Relaxed point defects in CdS2Cs2 (I4/mmm)

Each is one defect in a periodic cell, named by the atoms that it adds and removes. Nearby atoms may have rearranged, and its site needn't be the most stable one. Unless it was free, the lattice is the bulk crystal's, which may come from another functional.

One Cd vacancy (Cd11Cs24S24), relaxed in r2SCAN+rVV10:
59
Lattice="9.9961 -9.9961 0 -2.499 -12.4951 -8.4692 -4.998 34.9863 0" pbc="T T T"
Cd 2.494 -12.492 -8.388
Cd -2.497 -7.502 -8.388
Cd 2.5 -7.496 -8.403
Cd -2.491 7.505 -8.403
Cd 2.505 7.511 -8.388
Cd -2.485 12.502 -8.388
Cd -2.495 17.498 -8.424
S -2.527 -2.526 -6.212
S 2.533 -2.524 -6.218
S -2.524 2.533 -6.218
S 2.535 2.536 -6.212
S 7.5 -17.54 -6.083
S 2.452 -12.492 -6.083
S 2.479 -7.517 -6.101
S -2.47 7.526 -6.101
S 2.505 7.554 -6.083
S -2.443 12.501 -6.083
S -2.495 17.498 -6.116
Cs 0.004 0.005 -5.981
Cs 0.045 -9.951 -5.823
Cs -0.036 9.96 -5.823
Cs -0.044 15.047 -5.833
Cs -4.945 19.949 -5.833
Cs 5.02 -14.972 -5.659
Cs 5.002 -4.993 -5.658
Cs 4.985 4.986 -5.659
Cs 5.045 -9.994 -5.647
Cs 0.002 -4.951 -5.647
Cs 4.96 0.007 -5.647
Cs 0.007 4.961 -5.647
S 0.004 0.005 -2.817
Cs 7.49 -2.506 -2.668
Cs 2.504 7.474 -2.651
Cs -2.522 12.501 -2.651
Cs -2.495 17.498 -2.669
Cs 2.502 17.526 -2.651
Cs -2.467 22.495 -2.651
Cs -2.483 27.505 -2.668
Cs 7.621 -7.612 -2.494
Cs 2.384 -2.374 -2.494
Cs 2.375 2.375 -2.471
Cs 2.632 22.624 -2.471
S 0.029 10.025 -2.354
S 4.986 10.018 -2.36
S 0.021 14.982 -2.36
S 4.978 14.975 -2.354
Cs 2.503 12.5 -2.324
S 5.002 -4.993 -2.247
S 5.05 0 -2.217
S 4.996 4.996 -2.233
S 0 5.051 -2.217
S 0.011 20.004 -2.233
S -0.043 24.999 -2.217
S -4.989 29.945 -2.217
S 0.004 0.005 -0.709
Cd -0.027 9.97 -0.044
Cd 5.035 9.969 -0.048
Cd -0.028 15.031 -0.048
Cd 5.034 15.03 -0.044
